Relaxed surfaces of Sn5SbTe4 (I4/mmm)

Miller indices refer to the conventional cell with roughly a = 4.5 Å, c = 31.8 Å. A slab's termination, or an adsorbate's site, needn't be the most stable one. Unless it was free, the lattice is the bulk crystal's, which may come from another functional.

A (112) slab (8 Sb, 40 Sn and 32 Te atoms), relaxed in r2SCAN:
80
Lattice="6.2886 0 0 0 32.4914 0 0 0 26.6194" pbc="T T F"
Sb 3.144 32.243 7.277
Sn 0 0.154 7.43
Te 0 3.062 7.697
Sn 3.144 2.669 7.828
Te 0 19.279 7.83
Sn 3.144 19.436 8.004
Te 3.144 6.297 8.303
Te 3.144 22.375 8.301
Sn 0 6.386 8.536
Sn 0 22.252 8.483
Te 0 9.387 8.927
Te 0 25.622 8.876
Sn 3.144 9.232 9.095
Sn 3.144 25.673 9.119
Te 3.144 28.743 9.511
Te 3.144 12.588 9.589
Sn 0 28.705 9.634
Sn 0 12.621 9.8
Sb 0 31.841 10.232
Sn 3.144 31.872 10.173
Sn 3.144 15.539 10.425
Sb 0 15.643 10.388
Sn 0 2.414 10.636
Sn 0 18.672 10.687
Te 3.144 2.518 10.756
Te 3.144 18.795 10.876
Sn 3.144 5.719 11.205
Sn 3.144 21.92 11.291
Te 0 5.648 11.389
Te 0 21.9 11.418
Sn 0 24.989 11.764
Sn 0 8.776 11.855
Te 3.144 8.8 12.013
Te 3.144 25.029 11.987
Sn 3.144 12.054 12.506
Te 0 28.197 12.529
Sn 3.144 28.258 12.465
Te 0 11.93 12.646
Sn 0 15.073 13.278
Sb 3.144 15.059 13.321
Sn 0 31.23 13.341
Sb 3.144 31.243 13.299
Te 0 1.882 13.974
Sn 3.144 1.757 14.114
Te 0 18.106 14.09
Sn 3.144 18.044 14.154
Te 3.144 5.011 14.606
Te 3.144 21.274 14.632
Sn 0 5.035 14.764
Sn 0 21.314 14.855
Te 0 8.164 15.23
Te 0 24.403 15.202
Sn 3.144 24.383 15.329
Sn 3.144 8.092 15.415
Te 3.144 27.508 15.744
Te 3.144 11.294 15.863
Sn 0 27.631 15.933
Sn 0 11.397 15.983
Sb 0 30.66 16.231
Sn 3.144 30.764 16.194
Sn 3.144 14.431 16.446
Sb 0 14.462 16.387
Sn 0 1.19 16.819
Te 3.144 1.223 17.031
Sn 0 17.598 16.985
Te 3.144 17.56 17.108
Sn 3.144 4.579 17.524
Sn 3.144 20.63 17.501
Te 0 4.424 17.693
Te 0 20.681 17.744
Sn 0 7.425 18.083
Sn 0 24.051 18.136
Te 3.144 7.514 18.317
Te 3.144 23.928 18.319
Sn 3.144 26.867 18.616
Sn 3.144 11.142 18.792
Te 0 27.024 18.789
Te 0 10.749 18.922
Sn 0 13.657 19.189
Sb 3.144 14.06 19.343

A (001) slab (1 Sb, 5 Sn and 4 Te atoms), relaxed in r2SCAN with the first 2 atoms held:
10
Lattice="4.4467 0 0 0 4.4467 0 0 0 27.0255" pbc="T T F"
Te 0 0 13.513
Sn 2.223 2.223 13.609
Te 0 0 7.124
Sn 2.223 2.223 7.308
Sn 0 0 10.2
Te 2.223 2.223 10.276
Sb 2.223 2.223 16.688
Sn 0 0 16.842
Sn 2.223 2.223 19.656
Te 0 0 19.883

A (110) slab (4 Sb, 20 Sn and 16 Te atoms), relaxed in r2SCAN with the first 20 atoms held:
40
Lattice="6.2886 0 0 -3.1443 15.9385 0 0 0 23.7129" pbc="T T F"
Sb 0 0 10.284
Sn 3.144 0 10.284
Sn 0 3.09 10.284
Te 3.144 3.186 10.284
Te 0 6.379 10.284
Sn 3.144 6.41 10.284
Sn 0 9.529 10.284
Te 3.144 9.559 10.284
Te 0 12.752 10.284
Sn 3.144 12.848 10.284
Sn 0 0 13.429
Sb 3.144 0 13.429
Sn 3.144 3.09 13.429
Te 0 3.186 13.429
Sn 0 6.41 13.429
Te 3.144 6.379 13.429
Sn 3.144 9.529 13.429
Te 0 9.559 13.429
Sn 0 12.848 13.429
Te 3.144 12.752 13.429
Te 0 3.157 7.242
Te 3.144 6.398 7.212
Te 0 9.541 7.212
Te 3.144 12.781 7.242
Sb 3.144 0 7.344
Sn 3.144 3.107 7.335
Sn 0 6.446 7.312
Sn 3.144 9.493 7.312
Sn 0 12.832 7.335
Sn 0 0 7.368
Sn 3.144 0 16.345
Sb 0 0 16.369
Sn 0 3.107 16.378
Sn 3.144 6.446 16.401
Sn 0 9.493 16.401
Sn 3.144 12.832 16.378
Te 3.144 3.157 16.471
Te 0 6.398 16.501
Te 3.144 9.541 16.501
Te 0 12.781 16.471

A (112) slab (4 Sb, 20 Sn and 16 Te atoms), relaxed in r2SCAN with the first 16 atoms held:
40
Lattice="6.2886 0 0 0 16.2457 0 0 0 26.0014" pbc="T T F"
Sn 3.144 8.131 10.834
Te 0 8.161 10.84
Te 3.144 11.294 11.458
Sn 0 11.388 11.477
Sb 0 14.42 12.075
Sn 3.144 14.42 12.075
Sn 0 1.206 12.673
Te 3.144 1.3 12.692
Te 0 4.433 13.31
Sn 3.144 4.463 13.316
Sn 0 7.523 13.919
Te 3.144 7.553 13.925
Te 0 10.685 14.543
Sn 3.144 10.78 14.562
Sn 0 13.811 15.16
Sb 3.144 13.811 15.16
Te 0 5.652 7.104
Sn 3.144 5.83 7.279
Te 3.144 8.706 7.761
Sn 0 8.535 7.882
Te 0 11.918 8.454
Sn 3.144 11.999 8.598
Sn 0 14.836 9.186
Sb 3.144 14.99 9.184
Te 0 1.868 9.716
Sn 3.144 1.75 9.794
Sn 0 4.944 9.978
Te 3.144 5.072 10.139
Te 0 0.613 15.897
Sn 3.144 0.706 16.027
Sn 0 3.965 16.225
Te 3.144 3.796 16.307
Sn 3.144 7.067 16.858
Te 0 6.927 16.976
Sn 0 10.079 17.43
Te 3.144 10.054 17.525
Sb 0 13.182 18.049
Sn 3.144 13.426 18.057
Sn 0 16.068 18.713
Te 3.144 0.043 18.902

A (114) slab (4 Sb, 20 Sn and 16 Te atoms), relaxed in r2SCAN:
40
Lattice="6.2886 0 0 3.1443 17.1343 0 0 0 25.3935" pbc="T T F"
Te 3.144 9.592 7.111
Sn 6.289 9.712 7.379
Te 6.289 2.505 7.721
Sn 3.144 2.583 7.936
Sb 6.289 12.583 8.109
Sn 3.144 12.246 8.481
Te 3.144 5.384 8.821
Sn 6.289 5.225 8.961
Te 3.144 15.533 9.389
Sn 6.289 15.337 9.557
Sn 3.144 8.654 9.901
Te 6.289 8.506 10.055
Sn 6.289 1.305 10.43
Te 3.144 1.35 10.625
Sn 6.289 11.474 10.922
Sb 3.144 11.361 11.286
Sn 3.144 4.323 11.653
Te 6.289 4.306 11.771
Sn 3.144 14.364 12.117
Te 6.289 14.369 12.325
Te 3.144 7.205 13.068
Sn 6.289 7.211 13.277
Te 6.289 0.134 13.623
Sn 3.144 0.117 13.74
Sb 6.289 10.213 14.108
Sn 3.144 10.1 14.471
Te 3.144 3.09 14.769
Sn 6.289 3.135 14.963
Te 3.144 13.068 15.339
Sn 6.289 12.92 15.493
Sn 3.144 6.238 15.836
Te 6.289 6.041 16.004
Sn 3.144 16.349 16.433
Te 6.289 16.19 16.573
Sn 6.289 9.328 16.912
Sb 3.144 8.991 17.285
Sn 3.144 1.857 17.458
Te 6.289 1.935 17.673
Sn 3.144 11.862 18.015
Te 6.289 11.982 18.283

A (116) slab (8 Sb, 40 Sn and 32 Te atoms), relaxed in r2SCAN:
80
Lattice="6.2886 0 0 0 37.0414 0 0 0 25.1037" pbc="T T F"
Sb 3.144 36.822 7.16
Sn 0 0.076 7.456
Te 0 25.498 7.625
Te 0 7.134 7.667
Sn 3.144 7.209 7.93
Sn 3.144 25.577 7.858
Te 3.144 32.726 8.154
Te 3.144 14.201 8.322
Sn 0 32.811 8.32
Sn 0 14.331 8.525
Sn 3.144 2.324 8.698
Te 0 2.706 8.753
Te 0 21.185 8.79
Sn 3.144 21.297 8.977
Te 3.144 28.232 9.129
Sn 0 28.025 9.218
Sn 0 9.663 9.301
Te 3.144 9.831 9.265
Sn 3.144 35.279 9.637
Sb 0 35.391 9.818
Sn 3.144 16.664 9.973
Sb 0 16.907 10.018
Sn 0 23.918 10.146
Sn 0 5.664 10.213
Te 3.144 5.533 10.351
Te 3.144 23.946 10.352
Sn 3.144 31.284 10.716
Te 0 31.211 10.771
Te 0 12.669 10.928
Sn 3.144 12.819 10.931
Sn 0 1.16 11.342
Sn 0 19.763 11.349
Te 3.144 1.189 11.387
Te 3.144 19.755 11.477
Sn 3.144 26.944 11.838
Te 0 8.294 11.948
Sn 3.144 8.27 11.876
Te 0 26.751 11.882
Sn 0 33.747 12.549
Sb 3.144 33.786 12.482
Sn 0 15.409 12.555
Sb 3.144 15.371 12.621
Te 0 3.821 13.156
Sn 3.144 3.845 13.227
Te 0 22.405 13.222
Sn 3.144 22.213 13.265
Te 3.144 29.401 13.627
Te 3.144 10.926 13.717
Sn 0 10.955 13.762
Sn 0 29.393 13.755
Sn 3.144 36.338 14.173
Te 0 36.487 14.176
Te 0 17.945 14.333
Sn 3.144 17.872 14.388
Te 3.144 6.582 14.753
Te 3.144 25.21 14.752
Sn 0 6.45 14.89
Sn 0 25.238 14.958
Sb 0 32.249 15.085
Sn 3.144 32.492 15.13
Sb 0 13.766 15.286
Sn 3.144 13.877 15.466
Te 3.144 2.283 15.838
Sn 0 2.452 15.803
Sn 0 21.131 15.886
Te 3.144 20.925 15.974
Sn 3.144 27.859 16.127
Te 0 27.971 16.314
Te 0 9.409 16.35
Sn 3.144 9.791 16.406
Sn 0 34.826 16.579
Sn 0 16.345 16.783
Te 3.144 34.955 16.782
Te 3.144 16.43 16.949
Sn 3.144 4.906 17.173
Sn 3.144 23.579 17.246
Te 0 4.981 17.436
Te 0 23.658 17.478
Sn 0 12.039 17.647
Sb 3.144 12.334 17.944

A (103) slab (6 Sb, 30 Sn and 24 Te atoms), relaxed in r2SCAN:
60
Lattice="4.4467 0 0 0 34.5558 0 0 0 26.586" pbc="T T F"
Sn 0 0.185 7.338
Te 2.223 6.728 7.416
Te 0 23.762 7.517
Sn 2.223 31.135 7.778
Sn 0 13.801 8.233
Te 0 2.925 8.357
Te 2.223 20.099 8.399
Sn 0 26.533 8.511
Sn 2.223 9.477 8.572
Sb 2.223 33.79 9.05
Sn 0 6.067 9.254
Sn 2.223 22.93 9.306
Te 0 30.222 9.525
Sb 0 16.392 9.625
Te 2.223 12.782 9.925
Sn 2.223 2.199 10.243
Sn 0 19.368 10.216
Te 0 8.924 10.494
Te 2.223 26.192 10.481
Sn 0 32.787 11.204
Sn 2.223 15.717 11.411
Te 2.223 4.937 11.712
Te 0 22.209 11.827
Sn 2.223 29.046 11.881
Sn 0 11.951 12.248
Te 0 1.198 12.531
Te 2.223 18.43 12.852
Sn 0 25.144 12.856
Sn 2.223 7.985 13.008
Sb 2.223 32.003 13.073
Sb 0 14.681 13.513
Sn 0 4.143 13.578
Sn 2.223 21.54 13.73
Te 0 28.254 13.734
Te 2.223 10.93 14.055
Sn 2.223 0.177 14.338
Sn 0 17.638 14.705
Te 2.223 24.475 14.759
Te 0 7.191 14.874
Sn 0 30.967 15.175
Sn 2.223 13.897 15.382
Te 2.223 3.204 16.092
Te 0 20.492 16.105
Sn 0 9.929 16.343
Sn 2.223 27.316 16.37
Te 0 33.902 16.661
Sb 2.223 30.292 16.961
Te 2.223 16.462 17.061
Sn 2.223 6.061 17.332
Sn 0 23.754 17.28
Sb 0 12.894 17.536
Sn 0 2.651 18.014
Sn 2.223 20.151 18.075
Te 2.223 9.203 18.229
Te 0 26.584 18.187
Sn 2.223 32.883 18.353
Sn 0 15.549 18.808
Te 2.223 22.922 19.069
Te 0 5.4 19.17
Sn 2.223 11.943 19.248

A (103) slab (10 Sb, 50 Sn and 40 Te atoms), relaxed in r2SCAN:
100
Lattice="4.4467 0 0 0 34.5558 0 0 0 34.79" pbc="T T F"
Te 2.223 6.712 7.282
Sn 0 0.025 7.447
Te 0 23.778 7.375
Sn 2.223 31.027 7.937
Sn 0 13.76 8.128
Te 2.223 20.04 8.184
Te 0 2.803 8.309
Sn 2.223 9.414 8.474
Sn 0 26.483 8.509
Sn 0 6.023 9.129
Sn 2.223 22.878 9.137
Sb 2.223 33.688 9.198
Sb 0 16.305 9.605
Te 0 30.108 9.674
Te 2.223 12.742 9.828
Sn 0 19.323 10.005
Sn 2.223 2.179 10.241
Te 0 8.865 10.406
Te 2.223 26.118 10.49
Sn 0 32.841 11.341
Sn 2.223 15.605 11.379
Te 2.223 4.985 11.533
Te 0 22.23 11.627
Sn 2.223 29.062 11.931
Sn 0 11.93 12.182
Te 0 1.156 12.507
Te 2.223 18.438 12.617
Sn 0 25.071 12.75
Sn 2.223 7.965 12.884
Sb 2.223 31.934 13.282
Sn 0 4.278 13.479
Sn 2.223 21.45 13.507
Sb 0 14.627 13.556
Te 0 28.241 13.814
Te 2.223 10.905 13.963
Sn 2.223 0.262 14.383
Sn 0 17.636 14.482
Te 0 7.156 14.754
Te 2.223 24.437 14.757
Sn 0 31.078 15.242
Sn 2.223 13.952 15.541
Te 2.223 3.273 15.78
Te 0 20.525 15.828
Sn 2.223 27.33 16.056
Sn 0 10.195 16.302
Te 0 34.011 16.654
Te 2.223 16.741 16.828
Sn 0 23.445 16.999
Sn 2.223 6.17 17.09
Sb 2.223 30.257 17.302
Sb 0 12.994 17.488
Sn 0 2.524 17.7
Sn 2.223 19.806 17.791
Te 0 26.509 17.962
Te 2.223 9.239 18.136
Sn 2.223 33.055 18.488
Sn 0 15.921 18.734
Te 0 5.421 19.01
Te 2.223 22.726 18.962
Sn 0 29.299 19.249
Sn 2.223 12.172 19.548
Te 2.223 1.539 20.036
Te 0 18.814 20.033
Sn 2.223 25.615 20.308
Sn 0 8.432 20.407
Te 0 32.346 20.827
Te 2.223 15.01 20.976
Sb 2.223 28.624 21.234
Sn 2.223 4.417 21.311
Sn 0 21.8 21.283
Sb 0 11.316 21.508
Sn 0 0.73 21.906
Sn 2.223 18.18 22.04
Te 0 24.812 22.173
Te 2.223 7.539 22.283
Sn 2.223 31.321 22.608
Sn 0 14.188 22.859
Te 2.223 21.021 23.163
Te 0 3.71 23.257
Sn 2.223 10.41 23.449
Sn 0 27.646 23.411
Te 0 17.133 24.3
Te 2.223 34.386 24.384
Sn 0 6.515 24.549
Sn 2.223 23.927 24.785
Te 0 30.508 24.962
Te 2.223 13.143 25.116
Sb 2.223 26.945 25.185
Sb 0 9.562 25.592
Sn 2.223 2.672 25.661
Sn 0 20.373 25.653
Sn 2.223 16.768 26.281
Sn 0 33.836 26.316
Te 2.223 5.892 26.481
Te 0 23.211 26.606
Sn 2.223 29.491 26.662
Sn 0 12.224 26.853
Sn 2.223 8.669 27.343
Te 2.223 19.472 27.415
Te 0 1.983 27.508

A (211) slab (6 Sb, 30 Sn and 24 Te atoms), relaxed in r2SCAN with the first 22 atoms held:
60
Lattice="9.9432 0 0 2.9829 15.9695 0 0 0 25.9838" pbc="T T F"
Te 4.972 6.677 10.905
Sn 4.972 3.394 11.11
Sb 4.972 0.31 11.302
Sn 7.955 13.195 11.494
Te 7.955 9.912 11.699
Sn 7.955 6.769 11.895
Te 7.955 3.552 12.096
Sn 7.955 0.371 12.294
Te 10.937 13.161 12.493
Sn 10.937 9.943 12.693
Te 10.937 6.8 12.89
Sn 0.994 3.517 13.094
Sb 0.994 0.433 13.287
Sn 3.977 13.319 13.479
Te 3.977 10.036 13.684
Sn 3.977 6.893 13.88
Te 3.977 3.675 14.081
Sn 3.977 0.495 14.279
Te 6.96 13.285 14.477
Sn 6.96 10.067 14.678
Te 6.96 6.924 14.874
Sn 6.96 3.641 15.079
Sn 3.121 3.115 7.292
Sb 3.401 0.204 7.406
Sn 6.054 12.771 7.641
Te 5.909 9.768 7.669
Sn 5.964 6.411 8.11
Te 5.907 3.419 8.151
Te 8.884 12.964 8.476
Sn 8.99 15.922 8.645
Te 8.787 6.598 8.843
Sn 8.685 9.604 8.808
Sn 8.907 3.17 9.305
Sb 8.91 0.183 9.416
Te 1.939 9.831 9.749
Sn 11.867 12.924 9.719
Te 1.948 3.501 10.013
Sn 2.145 0.206 10.094
Sn 1.924 6.671 10.092
Te 4.986 13.088 10.376
Sn 4.893 9.805 10.45
Sb 6.892 0.581 15.255
Te 9.938 10.179 15.738
Sn 10.028 13.397 15.72
Te 9.893 3.796 15.914
Sn 9.988 0.492 16.056
Sn 10.01 6.828 16.077
Te 3.014 13.443 16.354
Sn 3.058 10.055 16.495
Te 2.988 7.067 16.776
Sb 3.022 0.672 17.002
Sn 3.236 3.711 16.978
Sn 6.235 13.408 17.383
Te 6.071 10.303 17.649
Sn 6.166 6.92 17.758
Te 6.05 3.935 17.913
Sn 5.8 0.576 18.009
Sn 8.875 10.006 18.514
Te 9.003 13.609 18.453
Te 8.952 7.071 18.793

A (211) slab (6 Sb, 30 Sn and 24 Te atoms), relaxed in r2SCAN with the first 22 atoms held:
60
Lattice="9.9432 0 0 2.9829 15.9695 0 0 0 25.9902" pbc="T T F"
Te 1.989 3.428 10.911
Sn 1.989 0.248 11.11
Te 4.972 13.037 11.308
Sn 4.972 9.82 11.509
Te 4.972 6.677 11.705
Sn 4.972 3.394 11.91
Sb 4.972 0.31 12.102
Sn 7.955 13.195 12.294
Te 7.955 9.912 12.499
Sn 7.955 6.769 12.695
Te 7.955 3.552 12.896
Sn 7.955 0.371 13.094
Te 10.937 13.161 13.293
Sn 10.937 9.943 13.493
Te 10.937 6.8 13.689
Sn 0.994 3.517 13.894
Sb 0.994 0.433 14.087
Sn 3.977 13.319 14.279
Te 3.977 10.036 14.484
Sn 3.977 6.893 14.68
Te 3.977 3.675 14.881
Sn 3.977 0.495 15.079
Te 2.96 13.034 7.31
Sn 3.186 15.919 7.403
Te 2.908 6.506 7.682
Sn 3.061 9.45 7.676
Sn 3 3.06 8.145
Sb 2.982 0.093 8.385
Sn 5.752 12.832 8.441
Te 5.866 9.745 8.475
Sn 5.695 6.411 8.807
Te 5.819 3.371 8.872
Sn 8.924 15.93 9.344
Te 8.933 12.951 9.395
Sn 8.853 9.598 9.715
Te 8.891 6.598 9.777
Sb 8.979 0.246 10.125
Sn 8.859 3.272 10.101
Sn 11.858 13.064 10.087
Te 1.987 9.861 10.404
Sn 1.899 6.612 10.466
Te 6.959 13.295 15.341
Te 6.965 6.896 15.783
Sn 7.052 10.008 15.765
Sb 7.046 0.505 15.981
Sn 6.991 3.477 16.079
Sn 10.001 13.205 16.088
Te 10.006 10.176 16.397
Sn 10.003 6.841 16.494
Sn 0.107 0.44 16.829
Te 9.89 3.842 16.755
Te 3.072 13.429 17.256
Sn 3.284 10.042 17.411
Sn 3.103 3.592 17.727
Te 3.107 7.044 17.694
Sb 2.836 0.654 17.823
Sn 5.902 13.324 18.105
Te 6.035 10.319 18.5
Sn 5.9 6.713 18.555
Te 5.884 3.748 18.762

A (213) slab (6 Sb, 30 Sn and 24 Te atoms), relaxed in r2SCAN with the first 22 atoms held:
60
Lattice="9.9432 0 0 -0.9943 16.2153 0 0 0 25.812" pbc="T T F"
Te 4.972 7.185 10.853
Sn 1.989 0.732 11.049
Te 7.955 10.493 11.246
Sn 4.972 3.952 11.458
Te 0.994 13.815 11.636
Sn 7.955 7.398 11.825
Sb 4.972 0.915 12.027
Sn 0.994 10.646 12.229
Te 7.955 4.229 12.418
Sn 3.977 14.092 12.595
Te 0.994 7.551 12.808
Sn 7.955 1.097 13.004
Te 3.977 10.859 13.2
Sn 0.994 4.318 13.413
Te 6.96 14.181 13.59
Sn 3.977 7.764 13.78
Sb 0.994 1.28 13.981
Sn 6.96 11.012 14.183
Te 3.977 4.595 14.373
Sn 0 14.458 14.55
Te 6.96 7.917 14.763
Sn 3.977 1.463 14.959
Te 5.9 9.804 7.345
Sn -0.843 16.132 7.389
Sn 3.008 3.151 7.697
Te 8.921 13.226 7.693
Sn 5.941 6.918 8.047
Sb 2.924 0.265 8.335
Sn 8.662 9.884 8.412
Te 5.815 3.41 8.498
Te 8.798 6.878 8.816
Sn 1.775 13.252 8.831
Sn 5.935 0.461 9.294
Te 1.953 10.192 9.319
Sn 8.862 3.625 9.669
Te 4.959 13.475 9.762
Sb 8.956 0.569 10.045
Sn 1.943 7.137 10.049
Sn 4.887 10.396 10.034
Te 1.956 3.89 10.36
Sn 7.867 13.69 10.437
Te 0.011 11.257 15.217
Sn 7.039 4.617 15.565
Te 3.034 14.592 15.629
Sb 7.027 1.634 15.837
Sn 0.058 7.985 15.978
Sn 3.056 11.195 15.997
Te -0.016 4.938 16.201
Sn 6.053 14.618 16.369
Sn 0.05 1.67 16.675
Te 2.992 8.256 16.664
Te 6.087 11.621 17.128
Sn 3.275 5.068 17.233
Te -0.866 15.003 17.478
Sb 2.796 1.995 17.641
Sn 6.196 8.188 17.65
Sn 8.903 11.427 17.993
Te 6.06 5.24 18.228
Sn 1.949 15.333 18.277
Te 8.974 8.55 18.659

A (116) slab (4 Sb, 20 Sn and 16 Te atoms), relaxed in r2SCAN with the first 17 atoms held:
40
Lattice="6.2886 0 0 0 18.5207 0 0 0 26.1833" pbc="T T F"
Sn 0 0.193 10.91
Te 3.144 0.219 10.926
Sb 0 7.311 11.469
Sn 3.144 7.311 11.469
Sn 0 14.428 12.028
Te 3.144 14.402 12.012
Te 0 2.967 12.552
Sn 3.144 3.05 12.601
Sn 0 9.97 13.043
Te 3.144 10.053 13.092
Te 0 17.138 13.632
Sn 3.144 17.112 13.616
Sn 0 5.709 14.175
Sb 3.144 5.709 14.175
Te 0 12.801 14.718
Sn 3.144 12.827 14.734
Te 3.144 1.366 15.258
Te 0 6.369 7.109
Sn 3.144 6.361 7.382
Sn 0 8.797 8.92
Sb 3.144 8.864 8.954
Te 0 16.032 9.457
Sn 0 4.914 9.644
Sn 3.144 16.146 9.583
Te 3.144 4.684 9.768
Te 0 11.603 10.539
Sn 3.144 11.502 10.554
Sn 0 1.487 15.066
Te 0 8.34 15.922
Sn 3.144 8.163 16.023
Te 3.144 15.495 16.394
Sn 0 15.282 16.458
Sb 0 4.173 16.698
Sn 3.144 4.239 16.722
Te 3.144 11.222 17.422
Sn 0 11.393 17.395
Sn 0 6.652 18.313
Te 3.144 6.692 18.543
Sn 3.144 13.791 18.806
Te 0 13.862 19.066
